Relaxed structures: P41212 SiO2(100) on F-43m InP(110)

3 cells of SiO2(100) on 4 of InP(110), with [011] along [1-10]; the film is strained by −0.9% and −3.0% in the plane and +0.2% along its normal. The learned potential PET-MAD placed the film on the substrate, for up to three pairs of terminations. DFT then relaxed up to 6 Å on each side of the interface, with the rest of the substrate held and the rest of the film rigid, and the same atoms of each slab alone.

The strained slab of P41212 SiO2(100) alone (96 O and 48 Si atoms), relaxed in r2SCAN+rVV10:
144
Lattice="8.3241 0 0 0 11.772 0 0 0 32" pbc="T T F"
O 2.455 3.128 6.854
O 8.007 7.044 6.858
O 5.222 10.973 6.86
O 7.706 0.486 7.232
O 4.936 4.415 7.241
O 2.16 8.339 7.24
O 5.613 1.87 7.411
O 2.835 5.794 7.408
O 0.057 9.714 7.404
Si 3.254 7.277 7.55
Si 0.475 11.198 7.547
Si 6.043 0.261 7.578
Si 6.03 3.353 7.552
Si 3.272 4.187 7.577
Si 0.497 8.109 7.579
O 7.464 3.778 8.022
O 4.689 7.701 8.02
O 1.908 11.624 8.02
O 6.136 0.076 9.233
O 3.362 4.002 9.232
O 0.583 7.927 9.234
Si 8.086 3.866 9.54
Si 5.309 7.79 9.539
Si 2.533 11.713 9.537
O 0.952 2.815 9.733
O 6.5 6.738 9.732
O 3.725 10.663 9.731
O 3.11 1.405 9.853
O 0.337 5.33 9.857
O 5.885 9.253 9.857
Si 2.537 2.905 10.076
Si 8.085 6.829 10.078
Si 5.31 10.753 10.076
O 4.029 7.386 10.45
O 6.804 3.463 10.45
O 1.254 11.31 10.45
O 2.709 3.298 11.637
O 8.257 7.222 11.639
O 5.481 11.148 11.637
Si 6.302 3.391 11.988
Si 3.528 7.315 11.988
Si 0.753 11.239 11.988
O 7.858 0.498 12.195
O 5.084 4.422 12.195
O 2.309 8.346 12.195
O 5.722 1.929 12.347
O 2.947 5.853 12.347
O 0.173 9.777 12.347
Si 6.285 0.435 12.55
Si 3.511 4.359 12.55
Si 0.736 8.283 12.55
O 7.54 3.805 12.934
O 4.765 7.729 12.934
O 1.991 11.653 12.934
O 3.293 3.915 14.083
O 0.519 7.839 14.083
O 6.068 11.763 14.083
Si 8.026 3.856 14.469
Si 5.251 7.78 14.469
Si 2.476 11.704 14.469
O 0.919 2.823 14.676
O 6.468 6.747 14.676
O 3.693 10.671 14.676
O 3.057 1.393 14.829
O 0.282 5.317 14.829
O 5.831 9.241 14.829
Si 2.491 2.887 15.031
Si 8.041 6.811 15.031
Si 5.266 10.735 15.031
O 6.787 3.443 15.414
O 4.012 7.367 15.414
O 1.238 11.291 15.414
O 2.708 3.333 16.564
O 8.257 7.257 16.564
O 5.483 11.181 16.564
Si 6.302 3.391 16.95
Si 3.528 7.315 16.95
Si 0.753 11.239 16.95
O 7.858 0.498 17.157
O 5.084 4.422 17.157
O 2.309 8.346 17.157
O 5.722 1.929 17.308
O 2.947 5.853 17.308
O 0.173 9.777 17.308
Si 6.285 0.435 17.512
Si 3.511 4.359 17.512
Si 0.736 8.283 17.512
O 7.54 3.805 17.896
O 4.765 7.729 17.896
O 1.991 11.653 17.896
O 3.293 3.915 19.044
O 0.519 7.839 19.044
O 6.068 11.763 19.044
Si 8.026 3.856 19.43
Si 5.251 7.78 19.43
Si 2.476 11.704 19.43
O 0.919 2.823 19.638
O 6.468 6.747 19.638
O 3.693 10.671 19.638
O 3.057 1.393 19.79
O 0.282 5.317 19.79
O 5.831 9.241 19.79
Si 2.491 2.887 19.993
Si 8.041 6.811 19.993
Si 5.266 10.735 19.993
O 6.787 3.443 20.376
O 4.012 7.367 20.376
O 1.238 11.291 20.376
O 2.715 3.346 21.531
O 8.264 7.27 21.531
O 5.489 11.194 21.531
Si 6.332 3.425 21.924
Si 3.557 7.349 21.924
Si 0.782 11.274 21.924
O 7.876 0.539 22.112
O 5.102 4.463 22.112
O 2.327 8.387 22.112
O 5.717 1.962 22.277
O 2.942 5.886 22.277
O 0.167 9.81 22.277
Si 6.309 0.484 22.441
Si 3.534 4.408 22.441
Si 0.759 8.332 22.441
O 7.601 3.854 22.814
O 4.826 7.778 22.814
O 2.051 11.702 22.814
O 3.272 3.822 23.957
O 0.497 7.746 23.957
O 6.047 11.67 23.957
Si 2.393 2.598 24.401
Si 7.942 6.522 24.401
Si 5.167 10.446 24.401
Si 7.804 3.663 24.46
Si 5.029 7.587 24.46
Si 2.254 11.511 24.46
O 0.851 2.702 24.554
O 6.4 6.626 24.554
O 3.626 10.55 24.554
O 3.04 1.232 24.794
O 0.265 5.156 24.794
O 5.814 9.08 24.794
O 6.578 3.228 25.248
O 3.803 7.152 25.248
O 1.028 11.075 25.248

The interface (44 In, 96 O, 44 P and 48 Si atoms), relaxed in r2SCAN+rVV10:
232
Lattice="8.3241 0 0 0 11.772 0 0 0 56" pbc="T T F"
P 2.079 4.235 6.701
P 6.241 4.235 6.701
P 2.079 10.121 6.701
P 6.241 10.121 6.701
In 4.16 5.468 7.362
In 8.322 5.468 7.362
In 4.16 11.354 7.362
In 8.322 11.354 7.362
In 2.084 2.93 8.921
In 6.246 2.93 8.921
In 2.084 8.816 8.921
In 6.246 8.816 8.921
P 0.002 1.466 9.021
P 4.164 1.466 9.021
P 0.002 7.352 9.021
P 4.164 7.352 9.021
P 2.082 4.383 11.055
P 6.244 4.383 11.055
In 0.002 5.865 11.115
In 4.164 5.865 11.115
P 2.082 10.269 11.055
P 6.244 10.269 11.055
In 0.002 11.752 11.115
In 4.164 11.752 11.115
P 0 1.472 13.161
P 4.162 1.472 13.161
In 2.081 2.943 13.161
In 6.243 2.943 13.161
P 0 7.358 13.161
P 4.162 7.358 13.161
In 2.081 8.829 13.161
In 6.243 8.829 13.161
In 0 0 15.242
In 4.162 0 15.242
P 2.081 4.415 15.242
P 6.243 4.415 15.242
In 0 5.886 15.242
In 4.162 5.886 15.242
P 2.081 10.3 15.242
P 6.243 10.3 15.242
P 0 1.472 17.323
P 4.162 1.472 17.323
In 2.081 2.943 17.323
In 6.243 2.943 17.323
P 0 7.358 17.323
P 4.162 7.358 17.323
In 2.081 8.829 17.323
In 6.243 8.829 17.323
In 0 0 19.404
In 4.162 0 19.404
P 2.081 4.415 19.404
P 6.243 4.415 19.404
In 0 5.886 19.404
In 4.162 5.886 19.404
P 2.081 10.3 19.404
P 6.243 10.3 19.404
P 0 1.472 21.485
P 4.162 1.472 21.485
In 2.081 2.943 21.485
In 6.243 2.943 21.485
P 0 7.358 21.485
P 4.162 7.358 21.485
In 2.081 8.829 21.485
In 6.243 8.829 21.485
In 8.279 0.016 23.549
P 6.242 4.376 23.522
In -0.001 5.817 23.481
P 2.049 10.337 23.506
In 4.192 5.871 23.577
In 4.158 11.764 23.56
P 2.109 4.389 23.674
P 6.233 10.263 23.71
P 8.301 7.291 25.5
In 2.082 8.728 25.451
P 0.022 1.543 25.614
In 6.168 2.878 25.569
P 4.216 7.397 25.631
P 4.091 1.431 25.674
In 2.093 3.006 25.906
In 6.322 8.868 25.988
In 0.401 11.45 27.275
P 5.776 4.618 27.392
In 8.085 5.782 27.53
In 3.825 11.464 27.524
P 2.1 9.636 27.75
In 3.818 6.391 27.926
P 1.887 4.479 28.144
P 6.302 10.783 28.079
O 2.12 0.829 28.382
O 7.79 7.595 28.506
O 5.521 3.492 28.568
Si 1.681 0.557 29.906
O 0.395 11.34 29.932
O 3.537 2.728 30.149
Si 4.901 3.583 30.059
Si 7.572 7.689 30.066
Si 2.014 3.321 30.178
Si 7.242 10.711 30.184
O 1.113 1.991 30.438
Si 4.676 6.643 30.366
O 6.266 6.846 30.518
O 4.473 5.039 30.588
O 7.379 9.19 30.644
O 2.913 11.65 30.725
O 6.08 2.974 30.94
O 0.522 7.089 30.89
O 6.643 11.521 31.448
O 1.746 4.183 31.515
O 3.961 7.411 31.598
Si 3.451 11.398 32.234
Si 0.796 7.411 32.447
Si 6.468 3.329 32.462
O 7.605 4.471 32.475
O 4.071 9.909 32.474
O 4.592 0.706 32.624
O 1.873 8.586 32.66
Si 6.193 0.507 32.804
Si 0.863 4.582 32.812
Si 3.482 8.419 32.763
O 6.978 1.909 33.028
O 5.115 3.808 33.21
O 1.352 6.074 33.155
O 7.727 7.773 33.164
O 2.163 11.627 33.164
O 1.022 3.769 34.186
O 3.831 7.828 34.234
O 6.444 11.543 34.207
Si 4.51 3.793 34.704
Si 7.285 7.717 34.704
Si 1.736 11.641 34.704
O 3.292 2.761 34.911
O 6.066 6.686 34.911
O 0.517 10.61 34.911
O 1.155 1.33 35.063
O 3.93 5.254 35.063
O 6.705 9.178 35.063
Si 1.719 2.825 35.266
Si 4.494 6.748 35.266
Si 7.268 10.672 35.266
O 5.748 3.379 35.65
O 0.199 7.303 35.65
O 2.973 11.227 35.65
O 1.502 3.269 36.799
O 4.276 7.193 36.799
O 7.051 11.117 36.799
Si 6.234 3.327 37.185
Si 0.684 7.251 37.185
Si 3.459 11.175 37.185
O 4.676 0.437 37.392
O 7.451 4.361 37.392
O 1.902 8.285 37.392
O 6.814 1.866 37.544
O 1.265 5.79 37.544
O 4.04 9.714 37.544
Si 6.249 0.373 37.747
Si 0.7 4.297 37.747
Si 3.474 8.221 37.747
O 4.995 3.741 38.13
O 7.77 7.665 38.13
O 2.22 11.589 38.13
O 0.916 3.851 39.28
O 3.691 7.775 39.28
O 6.465 11.699 39.28
Si 4.51 3.793 39.665
Si 7.285 7.717 39.665
Si 1.736 11.641 39.665
O 3.292 2.761 39.873
O 6.066 6.686 39.873
O 0.517 10.61 39.873
O 1.155 1.33 40.024
O 3.93 5.254 40.024
O 6.705 9.178 40.024
Si 1.719 2.825 40.228
Si 4.494 6.748 40.228
Si 7.268 10.672 40.228
O 5.748 3.379 40.611
O 0.199 7.303 40.611
O 2.973 11.227 40.611
O 1.502 3.269 41.76
O 4.276 7.193 41.76
O 7.051 11.117 41.76
Si 6.234 3.327 42.146
Si 0.684 7.251 42.146
Si 3.459 11.175 42.146
O 4.676 0.437 42.353
O 7.451 4.361 42.353
O 1.902 8.285 42.353
O 6.814 1.866 42.506
O 1.265 5.79 42.506
O 4.04 9.714 42.506
Si 6.249 0.373 42.709
Si 0.7 4.297 42.709
Si 3.474 8.221 42.709
O 4.995 3.741 43.092
O 7.77 7.665 43.092
O 2.22 11.589 43.092
O 0.867 3.851 44.256
O 3.642 7.775 44.256
O 6.417 11.699 44.256
Si 4.384 3.786 44.568
Si 7.159 7.71 44.568
Si 1.609 11.634 44.568
O 3.222 2.693 44.713
O 5.997 6.617 44.713
O 0.448 10.541 44.713
O 1.027 1.318 44.912
O 3.802 5.242 44.912
O 6.577 9.166 44.912
Si 1.67 2.785 45.178
Si 4.444 6.71 45.178
Si 7.219 10.634 45.178
O 5.562 3.412 45.638
O 0.013 7.336 45.638
O 2.788 11.26 45.638
O 1.556 3.169 46.718
Si 6.698 3.181 46.687
Si 1.148 7.105 46.687
O 4.331 7.093 46.718
Si 3.923 11.029 46.687
O 7.106 11.017 46.718
O 4.827 0.463 47.07
O 7.602 4.387 47.07
O 2.053 8.311 47.07
O 7.002 1.768 47.223
O 1.453 5.691 47.223
O 4.227 9.616 47.223
Si 6.403 0.288 47.795
Si 0.854 4.212 47.795
Si 3.628 8.136 47.795
O 6.44 0.056 49.287
O 0.891 3.98 49.287
O 3.665 7.904 49.287

The strained slab of P41212 SiO2(100) alone (96 O and 48 Si atoms), relaxed in r2SCAN+rVV10:
144
Lattice="8.3241 0 0 0 11.772 0 0 0 34.56" pbc="T T F"
O 8.111 8.2 6.879
O 4.952 2.614 7.524
O 1.719 1.724 8.047
O 3.979 5.304 8.095
Si 7.533 7.74 8.202
O 6.168 6.831 8.345
Si 4.346 3.703 8.384
O 0.541 11.088 8.513
Si 1.716 0.363 8.964
Si 5.016 6.06 9.07
O 6.965 9.123 9.128
Si 7.588 10.524 9.221
O 3.005 11.22 9.293
Si 1.788 2.637 9.447
O 0.188 7.063 9.355
O 3.234 3.302 9.539
O 5.647 4.442 9.515
O 0.727 3.717 9.994
O 1.464 1.277 10.331
O 4.371 6.901 10.31
O 7.037 11.473 10.323
Si 0.752 7.266 10.821
O 2.05 8.237 10.84
Si 3.55 11.021 10.822
Si 6.16 3.695 10.904
O 4.24 9.552 10.94
O 6.627 2.137 10.999
O 4.651 0.395 11.136
Si 3.624 8.064 11.197
Si 6.215 0.609 11.393
Si 0.543 4.471 11.42
O 1.316 5.869 11.42
O 7.265 4.684 11.513
O 4.826 3.772 11.753
O 7.873 7.791 11.788
O 2.321 11.225 11.843
O 0.962 3.732 12.779
O 3.772 7.726 12.782
O 6.594 0.04 12.866
Si 4.511 3.793 13.292
Si 7.285 7.717 13.292
Si 1.736 11.641 13.292
O 3.292 2.762 13.499
O 6.067 6.686 13.499
O 0.517 10.61 13.499
O 1.156 1.331 13.651
O 3.931 5.255 13.651
O 6.705 9.178 13.651
Si 1.719 2.825 13.854
Si 4.494 6.749 13.854
Si 7.269 10.673 13.854
O 5.748 3.379 14.238
O 0.199 7.303 14.238
O 2.974 11.227 14.238
O 1.502 3.269 15.387
O 4.277 7.193 15.387
O 7.051 11.117 15.387
Si 6.234 3.328 15.773
Si 0.685 7.252 15.773
Si 3.459 11.176 15.773
O 4.677 0.437 15.98
O 7.451 4.361 15.98
O 1.902 8.285 15.98
O 6.815 1.867 16.133
O 1.265 5.791 16.133
O 4.04 9.715 16.133
Si 6.249 0.373 16.335
Si 0.7 4.297 16.335
Si 3.475 8.221 16.335
O 4.996 3.741 16.718
O 7.77 7.665 16.718
O 2.221 11.589 16.718
O 0.916 3.851 17.868
O 3.691 7.775 17.868
O 6.466 11.699 17.868
Si 4.511 3.793 18.254
Si 7.285 7.717 18.254
Si 1.736 11.641 18.254
O 3.292 2.762 18.461
O 6.067 6.686 18.461
O 0.517 10.61 18.461
O 1.156 1.331 18.612
O 3.931 5.255 18.612
O 6.705 9.178 18.612
Si 1.719 2.825 18.816
Si 4.494 6.749 18.816
Si 7.269 10.673 18.816
O 5.748 3.379 19.2
O 0.199 7.303 19.2
O 2.974 11.227 19.2
O 1.502 3.269 20.348
O 4.277 7.193 20.348
O 7.051 11.117 20.348
Si 6.234 3.328 20.734
Si 0.685 7.252 20.734
Si 3.459 11.176 20.734
O 4.677 0.437 20.942
O 7.451 4.361 20.942
O 1.902 8.285 20.942
O 6.815 1.867 21.094
O 1.265 5.791 21.094
O 4.04 9.715 21.094
Si 6.249 0.373 21.297
Si 0.7 4.297 21.297
Si 3.475 8.221 21.297
O 4.996 3.741 21.68
O 7.77 7.665 21.68
O 2.221 11.589 21.68
O 0.868 3.851 22.844
O 3.642 7.775 22.844
O 6.417 11.699 22.844
Si 4.385 3.787 23.156
Si 7.159 7.711 23.156
Si 1.61 11.635 23.156
O 3.223 2.693 23.301
O 5.997 6.617 23.301
O 0.448 10.541 23.301
O 1.028 1.318 23.5
O 3.802 5.242 23.5
O 6.577 9.166 23.5
Si 1.67 2.786 23.766
Si 4.445 6.71 23.766
Si 7.22 10.634 23.766
O 5.563 3.412 24.226
O 0.013 7.336 24.226
O 2.788 11.26 24.226
O 1.557 3.169 25.306
Si 6.698 3.181 25.275
Si 1.149 7.105 25.275
O 4.332 7.093 25.306
Si 3.923 11.029 25.275
O 7.106 11.017 25.306
O 4.828 0.464 25.658
O 7.602 4.388 25.658
O 2.053 8.312 25.658
O 7.002 1.768 25.811
O 1.453 5.692 25.811
O 4.228 9.616 25.811
Si 6.403 0.289 26.383
Si 0.854 4.213 26.383
Si 3.629 8.137 26.383
O 6.44 0.056 27.875
O 0.891 3.98 27.875
O 3.666 7.904 27.875
